Relaxed structures: Pnma SrHfO3(010) on Fm-3m SrS(100)

1 cell of SrHfO3(010) on 2 of SrS(100), with [100] along [001]; the film is strained by +4.6% and +4.3% in the plane and −2.1% along its normal. The learned potential PET-MAD placed the film on the substrate, for up to three pairs of terminations. DFT then relaxed up to 6 Å on each side of the interface, with the rest of the substrate held and the rest of the film rigid, and the same atoms of each slab alone.

The interface (10 Hf, 30 O, 12 S and 22 Sr atoms), relaxed in r2SCAN+rVV10:
74
Lattice="4.2603 4.2603 0 -4.2603 4.2603 0 0 0 50.4" pbc="T T F"
S 0.004 0.003 7.538
S 0.004 4.264 7.538
Sr -2.126 2.133 7.584
Sr -2.126 6.393 7.584
S -2.127 2.134 10.541
S 2.133 2.134 10.541
Sr -4.255 4.264 10.526
Sr 0.005 4.264 10.526
S 0 0 13.548
Sr -2.13 2.13 13.548
Sr 2.13 2.13 13.548
S 0 4.26 13.548
Sr 0 0 16.561
S -2.13 2.13 16.561
S 2.13 2.13 16.561
Sr 0 4.26 16.561
Sr -2.137 2.144 19.524
Sr -2.115 6.382 19.524
S -0.012 0.018 19.617
S 0.02 4.247 19.618
S -2.195 2.221 22.422
S -2.038 6.321 22.422
Sr -0.056 0.062 22.794
Sr 0.067 4.202 22.796
O 0.036 2.393 24.806
O 2.397 4.293 24.8
Hf 2.098 2.131 24.977
Hf 2.135 6.353 24.977
O -2.291 4.296 25.176
O 0.039 6.224 25.174
O -1.746 1.936 26.943
O 1.948 2.52 26.942
Sr -0.105 4.161 26.895
Sr -0.093 8.412 26.897
O -2.111 4.283 28.636
O 0.026 6.409 28.654
Hf -2.165 6.342 28.935
Hf 2.087 6.353 28.937
O 0.027 2.117 29.214
O 2.119 4.285 29.226
O -2.332 2.538 30.92
Sr -0.068 4.169 30.92
Sr 4.171 4.195 30.922
O -1.743 6.152 30.919
O 0.02 1.957 32.642
O 1.962 4.282 32.626
Hf -2.107 2.154 32.915
Hf 2.154 2.154 32.915
O -1.912 4.287 33.201
O 0.026 6.612 33.185
O 1.79 2.415 34.909
Sr -4.128 4.374 34.91
Sr 0.111 4.397 34.909
O 2.378 6.03 34.908
O -1.909 4.286 36.616
O 0.027 6.612 36.631
Hf -2.107 2.154 36.904
Hf 2.154 2.154 36.904
O 0.021 1.956 37.174
O 1.961 4.282 37.191
O -2.356 2.54 38.891
Sr -0.059 4.173 38.861
Sr 4.173 4.207 38.861
O -1.735 6.15 38.892
O 0.004 1.915 40.606
O 1.918 4.265 40.606
Hf -2.07 2.235 40.934
Hf -2.03 6.454 40.933
O -1.822 4.293 41.191
O 0.032 6.699 41.185
Sr 0.107 0.373 42.639
Sr 0.37 4.367 42.64
O 1.668 2.323 42.851
O 2.318 5.929 42.851

The strained slab of Pnma SrHfO3(010) alone (10 Hf, 30 O and 10 Sr atoms), relaxed in r2SCAN+rVV10:
50
Lattice="4.2603 4.2603 0 -4.2603 4.2603 0 0 0 32" pbc="T T F"
O 0.026 2.17 7.019
O 2.174 4.283 6.983
Hf -2.068 2.094 7.192
Hf 2.104 2.192 7.193
O 0.03 6.399 7.342
O -2.117 4.288 7.352
Sr -4.227 4.227 8.916
Sr -0.024 4.293 8.913
O -1.843 1.876 9.082
O 1.918 2.453 9.082
O -1.99 4.294 10.791
O 0.035 6.529 10.819
Hf -2.133 6.365 11.104
Hf 2.109 6.383 11.106
O 0.035 2.046 11.366
O 2.048 4.293 11.391
O -2.329 2.542 13.075
Sr -0.064 4.172 13.075
Sr 4.175 4.199 13.077
O -1.74 6.156 13.075
O 0.023 1.961 14.798
O 1.965 4.286 14.781
Hf -2.104 2.158 15.07
Hf 2.158 2.158 15.07
O 0.03 6.616 15.34
O -1.908 4.291 15.356
O 1.793 2.419 17.064
Sr -4.124 4.378 17.065
Sr 0.114 4.4 17.065
O 2.382 6.034 17.064
O -1.906 4.29 18.772
O 0.031 6.616 18.786
Hf -2.104 2.158 19.059
Hf 2.157 2.158 19.059
O 0.024 1.96 19.329
O 1.964 4.286 19.347
O -2.353 2.543 21.046
Sr -0.056 4.177 21.016
Sr 4.177 4.211 21.016
O -1.731 6.153 21.047
O 0.007 1.919 22.762
O 1.921 4.269 22.762
Hf -2.067 2.239 23.089
Hf -2.026 6.458 23.088
O -1.818 4.297 23.346
O 0.035 6.703 23.34
Sr 0.11 0.377 24.794
Sr 0.373 4.37 24.796
O 1.671 2.326 25.007
O 2.322 5.933 25.006

The interface (10 Hf, 30 O, 12 S and 22 Sr atoms), relaxed in r2SCAN+rVV10:
74
Lattice="4.2603 4.2603 0 -4.2603 4.2603 0 0 0 50.4" pbc="T T F"
S 0.004 0.003 7.395
Sr -2.126 2.133 7.441
S 0.004 4.264 7.395
Sr -2.126 6.393 7.441
S -2.127 2.134 10.399
S 2.133 2.134 10.399
Sr -4.255 4.264 10.383
Sr 0.005 4.264 10.383
S 0 0 13.405
Sr -2.13 2.13 13.405
Sr 2.13 2.13 13.405
S 0 4.26 13.405
Sr 0 0 16.418
S -2.13 2.13 16.418
S 2.13 2.13 16.418
Sr 0 4.26 16.418
S -0.007 0.009 19.436
Sr -2.136 2.137 19.412
S 0.01 4.252 19.436
Sr -2.122 6.383 19.412
S -2.162 2.166 22.404
S -2.091 6.357 22.403
Sr 0.024 4.231 22.489
Sr 4.234 4.282 22.489
O -0.159 0.355 24.958
O 0.35 4.091 24.958
Sr 1.886 2.101 25.266
Sr 2.108 6.148 25.266
O -2.147 4.149 26.724
O -0.108 6.37 26.714
Hf -0.093 4.207 26.925
Hf -0.051 8.423 26.925
O 0.011 2.123 27.211
O 2.126 4.27 27.205
Sr 2.007 2.021 28.995
O -3.894 4.018 28.958
O -0.228 4.636 28.958
Sr 2.025 6.265 28.992
O -0.196 2.121 30.654
O 2.122 4.056 30.671
Hf -0.005 4.253 30.943
Hf -0.004 8.513 30.943
O -2.132 4.451 31.213
O 0.19 6.386 31.229
Sr -2.047 2.235 32.938
O 0.22 3.869 32.937
O 3.892 4.514 32.937
Sr -2.025 6.473 32.938
O 0.193 6.385 34.645
O -2.131 4.45 34.659
Hf -0.005 4.253 34.932
Hf -0.004 8.513 34.932
O -0.197 2.121 35.22
O 2.123 4.055 35.202
Sr 2.013 2.034 36.928
O -3.901 3.991 36.926
O -0.23 4.637 36.926
Sr 2.034 6.268 36.926
O -0.196 2.121 38.633
O 2.122 4.056 38.649
Hf -0.07 4.215 38.897
Hf -0.045 8.448 38.897
O -2.133 4.43 39.174
O 0.169 6.384 39.2
O 0.225 3.961 40.92
O 4.004 4.513 40.92
Sr -2.137 6.339 41.095
Sr 2.084 6.389 41.099
O -2.148 4.222 42.672
O -0.032 6.361 42.664
Hf 0.023 4.197 42.813
Hf 4.2 4.288 42.814
O -0.002 2.103 43.002
O 2.112 4.252 42.973

The strained slab of Pnma SrHfO3(010) alone (10 Hf, 30 O and 10 Sr atoms), relaxed in r2SCAN+rVV10:
50
Lattice="4.2603 4.2603 0 -4.2603 4.2603 0 0 0 32" pbc="T T F"
O -0.189 0.456 7.002
O 0.457 4.067 7.003
Sr 1.757 2.009 7.221
Sr 2.012 6.014 7.22
O -2.164 3.965 8.668
O -0.292 6.354 8.66
Hf -0.124 4.165 8.917
Hf -0.093 8.393 8.916
O 0.178 2.125 9.232
O 2.128 4.434 9.229
O -3.911 3.985 10.948
O -0.258 4.617 10.948
Sr 2.023 2.025 11.009
Sr 2.028 6.277 11.006
O -0.203 2.111 12.648
O 2.115 4.046 12.665
Hf -0.012 4.242 12.937
Hf -0.011 8.503 12.937
O -2.139 4.441 13.207
O 0.183 6.375 13.223
Sr -2.054 2.225 14.931
O 0.213 3.859 14.93
O 3.885 4.503 14.931
Sr -2.033 6.462 14.932
O 0.186 6.375 16.638
O -2.138 4.44 16.653
Hf -0.012 4.242 16.926
Hf -0.011 8.503 16.926
O -0.204 2.11 17.213
O 2.116 4.045 17.196
Sr 2.006 2.023 18.922
O -3.908 3.98 18.92
O -0.237 4.627 18.92
Sr 2.027 6.257 18.92
O -0.203 2.111 20.627
O 2.115 4.046 20.643
Hf -0.077 4.204 20.89
Hf -0.053 8.438 20.891
O -2.141 4.419 21.168
O 0.162 6.374 21.194
O 0.217 3.951 22.914
O 3.997 4.503 22.914
Sr -2.145 6.329 23.088
Sr 2.077 6.379 23.092
O -2.156 4.212 24.666
O -0.039 6.35 24.657
Hf 0.016 4.186 24.807
Hf 4.193 4.278 24.808
O -0.009 2.092 24.996
O 2.105 4.242 24.967
